Relaxed structures from a DFT study of C on O's site in a stack of monoclinic HfO2(010) between TiN(001) electrodes

They can include metastable forms and reference structures, such as a clean host or a free molecule. Learned potentials proposed many of the starting structures, and made any amorphous part.

A periodic cell (Hf56N60O112Ti60), relaxed in r2SCAN:
288
Lattice="10.59 0 0 3.6134 10.0883 0 0.1023 0.1834 29.9502" pbc="T T T"
Ti 3.268 1.349 0.042
N 10.036 4.443 0.01
Ti 7.997 4.861 0.042
N 5.932 5.267 0.034
Ti 3.867 5.768 0.015
N 12.391 6.12 0.031
Ti 10.369 6.543 0.008
Ti 6.252 7.376 0.039
Ti 8.624 9.062 0.021
N 6.551 9.442 0.029
N 9.387 0.209 0.077
Ti 7.348 0.631 0.069
N 5.282 1.053 0.076
Ti 9.672 2.322 0.087
Ti 5.679 3.14 0.067
Ti 12.04 4.08 0.079
N 10.682 8.628 0.084
Ti 4.446 9.805 0.08
Ti 12.668 8.212 0.18
N 3.238 1.467 2.104
Ti 1.182 1.884 2.106
N 9.715 2.328 2.134
Ti 7.662 2.75 2.127
N 5.61 3.158 2.132
Ti 3.558 3.586 2.082
N 1.495 3.992 2.121
Ti 10.033 4.434 2.139
N 7.975 4.846 2.118
Ti 5.923 5.261 2.126
N 3.866 5.678 2.112
Ti 12.392 6.084 2.149
N 10.34 6.525 2.133
Ti 8.283 6.944 2.124
N 6.239 7.351 2.118
Ti 4.195 7.762 2.11
N 12.708 8.202 2.147
N 8.593 9.04 2.142
Ti 6.554 9.447 2.139
N 4.482 9.872 2.132
Ti 9.396 0.241 2.172
N 7.347 0.64 2.161
Ti 5.288 1.048 2.166
Ti 10.629 8.621 2.188
Ti 3.231 1.474 4.233
N 1.18 1.889 4.22
Ti 9.709 2.314 4.24
N 3.547 3.57 4.229
Ti 1.499 3.992 4.219
N 10.027 4.416 4.244
N 5.916 5.252 4.248
N 4.173 7.77 4.233
Ti 4.481 9.871 4.239
N 9.4 0.212 4.264
Ti 7.349 0.642 4.284
N 5.291 1.05 4.257
N 7.66 2.736 4.267
Ti 5.607 3.161 4.251
Ti 7.969 4.835 4.261
Ti 3.862 5.665 4.252
N 12.395 6.092 4.26
Ti 10.335 6.518 4.283
N 8.284 6.935 4.255
Ti 6.228 7.347 4.259
Ti 12.705 8.193 4.262
N 10.648 8.619 4.282
Ti 8.596 9.024 4.281
N 6.538 9.451 4.252
Ti 5.289 1.054 6.348
N 3.229 1.462 6.344
Ti 1.173 1.902 6.316
Ti 10.03 4.397 6.349
Ti 4.166 7.763 6.349
N 4.481 9.872 6.343
Ti 9.412 0.2 6.363
N 7.348 0.63 6.387
N 9.712 2.304 6.365
Ti 7.651 2.732 6.415
N 5.597 3.149 6.378
Ti 3.547 3.548 6.359
N 1.494 3.982 6.36
N 7.965 4.827 6.363
Ti 5.898 5.25 6.369
N 3.856 5.661 6.356
Ti 12.394 6.086 6.391
N 10.336 6.51 6.367
Ti 8.286 6.908 6.394
N 6.225 7.341 6.359
N 12.702 8.195 6.362
Ti 10.641 8.631 6.394
N 8.59 9.028 6.375
Ti 6.533 9.444 6.383
Ti 7.332 0.649 8.426
Ti 3.217 1.473 8.409
N 1.184 1.879 8.408
Ti 7.975 4.812 8.412
Ti 3.88 5.671 8.407
Ti 10.305 6.463 8.405
Ti 6.197 7.308 8.415
N 4.162 7.766 8.423
Ti 12.74 8.241 8.418
Ti 8.594 9.06 8.41
Ti 4.465 9.886 8.397
N 5.285 1.038 8.453
Ti 9.78 2.304 8.462
Ti 5.535 3.118 8.455
N 3.537 3.543 8.506
Ti 1.49 3.91 8.46
N 10.031 4.399 8.451
N 12.395 6.099 8.546
N 9.411 0.199 8.554
N 7.641 2.726 8.635
N 5.887 5.239 8.597
N 8.285 6.901 8.596
N 10.63 8.652 8.61
N 6.531 9.423 8.559
O 3.173 1.336 10.509
O 9.662 2.154 10.48
O 1.707 4.064 10.524
O 7.811 4.816 10.523
O 10.386 6.633 10.501
O 4.52 9.854 10.495
O 5.483 3.262 10.594
O 3.847 5.696 10.588
O 6.332 7.267 10.588
O 12.57 8.278 10.563
O 8.522 8.868 10.589
O 7.487 0.654 10.675
Hf 12.415 6.065 10.671
Hf 6.463 9.451 10.734
Hf 7.791 2.727 10.836
Hf 10.563 8.796 10.979
Hf 5.738 5.253 11.11
Hf 8.363 6.741 11.063
Hf 9.698 0.137 11.152
Hf 3.36 3.107 11.306
O 9.528 7.628 12.572
O 4.468 4.413 12.729
O 7.113 6.029 12.667
O 9.507 1.477 12.838
O 7.138 3.276 12.76
O 12.39 6.273 12.828
O 6.406 9.174 12.841
O 11.551 9.229 12.815
O 4.143 1.73 12.907
O 9.701 4.412 12.909
O 3.551 9.116 12.871
O 2.015 3.384 12.97
Hf 10.744 2.951 13.741
Hf 5.519 2.912 13.848
Hf 11.013 7.391 13.879
Hf 4.874 8.139 13.923
Hf 2.845 4.99 14.113
Hf 8.19 5.024 14.103
Hf 3.844 0.198 14.294
Hf 12.813 10.145 14.282
O 4.524 6.282 14.652
O 5.644 1.162 14.834
O 10.872 1.188 14.935
O 9.795 6.186 14.951
O 4.171 3.812 15.34
O 1.478 3.883 15.334
O 6.801 3.862 15.273
O 11.36 8.799 15.344
O 9.469 3.669 15.383
O 3.435 8.796 15.429
O 5.998 8.958 15.354
O 8.575 8.956 15.414
O 12.436 6.373 15.46
O 7.231 6.311 15.59
O 8.195 1.174 15.688
O 2.911 1.284 15.686
Hf 5.575 5.26 16.313
Hf 10.813 5.155 16.412
Hf 10.07 10.172 16.372
Hf 1.159 0.196 16.466
Hf 8.162 2.887 16.826
Hf 7.384 7.96 16.806
Hf 2.888 2.976 16.86
Hf 12.661 7.953 16.88
O 5.561 6.961 17.418
O 6.42 1.85 17.458
O 1.174 1.915 17.528
O 10.928 6.896 17.514
O 4.308 4.33 17.845
O 6.927 4.331 17.901
O 9.578 4.302 17.881
O 1.651 4.359 17.949
O 8.817 9.341 17.912
O 3.486 9.37 17.904
O 6.16 9.366 17.945
O 11.448 9.333 17.954
O 3.794 1.887 18.327
O 9.071 1.867 18.329
O 2.981 6.879 18.295
O 8.256 6.888 18.297
Hf 5.541 2.932 18.965
Hf 10.813 2.944 19.017
Hf 9.993 7.946 19.005
Hf 4.712 7.967 18.995
Hf 3.814 0.132 19.422
Hf 9.075 0.139 19.445
Hf 8.222 5.146 19.424
Hf 2.964 5.168 19.445
O 5.546 1.201 20.1
O 10.814 1.193 20.072
O 4.704 6.222 20.066
O 9.963 6.211 20.101
O 6.828 3.77 20.439
O 5.972 8.841 20.441
O 1.534 3.784 20.452
O 9.458 3.763 20.544
O 3.324 8.828 20.532
O 11.261 8.83 20.477
O 4.185 3.792 20.557
O 8.627 8.832 20.56
O 2.897 1.173 20.911
O 7.302 6.228 20.875
O 12.645 6.239 20.914
O 8.175 1.173 20.961
Hf 6.428 0.149 21.61
Hf 1.132 0.177 21.575
Hf 5.615 5.163 21.587
Hf 10.899 5.167 21.574
Hf 2.906 2.874 22.042
Hf 7.316 7.939 21.992
Hf 12.636 7.968 22.019
Hf 8.229 2.878 22.105
O 1.159 1.891 22.671
O 5.573 6.905 22.687
O 10.933 6.862 22.728
O 6.464 1.82 22.816
O 9.613 4.363 23.019
O 3.451 9.417 23.033
O 1.75 4.286 23.088
O 4.322 4.301 23.102
O 6.944 4.273 23.085
O 11.41 9.329 23.11
O 6.124 9.36 23.064
O 8.732 9.365 23.095
O 8.249 6.874 23.422
O 9.269 1.851 23.538
O 3.733 1.85 23.605
O 2.949 6.978 23.571
Hf 10.884 3.064 24.21
Hf 9.936 7.917 24.166
Hf 4.703 8.125 24.157
Hf 5.46 2.913 24.271
Hf 3.006 5.231 24.551
Hf 8.164 5.164 24.597
Hf 7.34 10.085 24.633
Hf 12.613 10.125 24.652
O 5.198 1.256 25.527
O 11.862 4.809 25.463
O 4.706 6.564 25.521
O 0.89 1.846 25.637
O 9.368 3.788 25.619
O 6.791 3.915 25.598
O 9.611 6.358 25.575
O 8.55 8.722 25.595
O 11.145 8.89 25.562
O 5.86 9.068 25.607
O 4.134 3.967 25.721
O 3.293 8.877 25.676
O 7.967 1.353 25.768
Hf 9.99 10.146 26.632
Hf 6.012 5.419 26.916
Hf 10.515 4.853 27.047
Hf 7.895 2.854 27.228
Hf 8.475 7.262 27.239
Hf 4.541 8.11 27.228
Hf 1.139 1.809 27.634
O 8.103 5.054 27.731
O 3.163 1.798 27.797
Hf 3.7 3.725 27.784
O 4.102 5.906 27.85
O 6.411 7.348 27.752
O 9.856 2.789 27.886
O 5.818 3.499 27.889
O 1.621 4.017 27.885
O 10.359 6.634 27.936
O 4.478 9.968 27.941
O 8.893 9.143 27.989
O 7.32 1.065 28.064
N 4.254 7.967 29.769
N 1.261 2.037 29.898
N 7.781 2.95 29.909
N 3.662 3.763 29.898
N 8.391 7.131 29.886
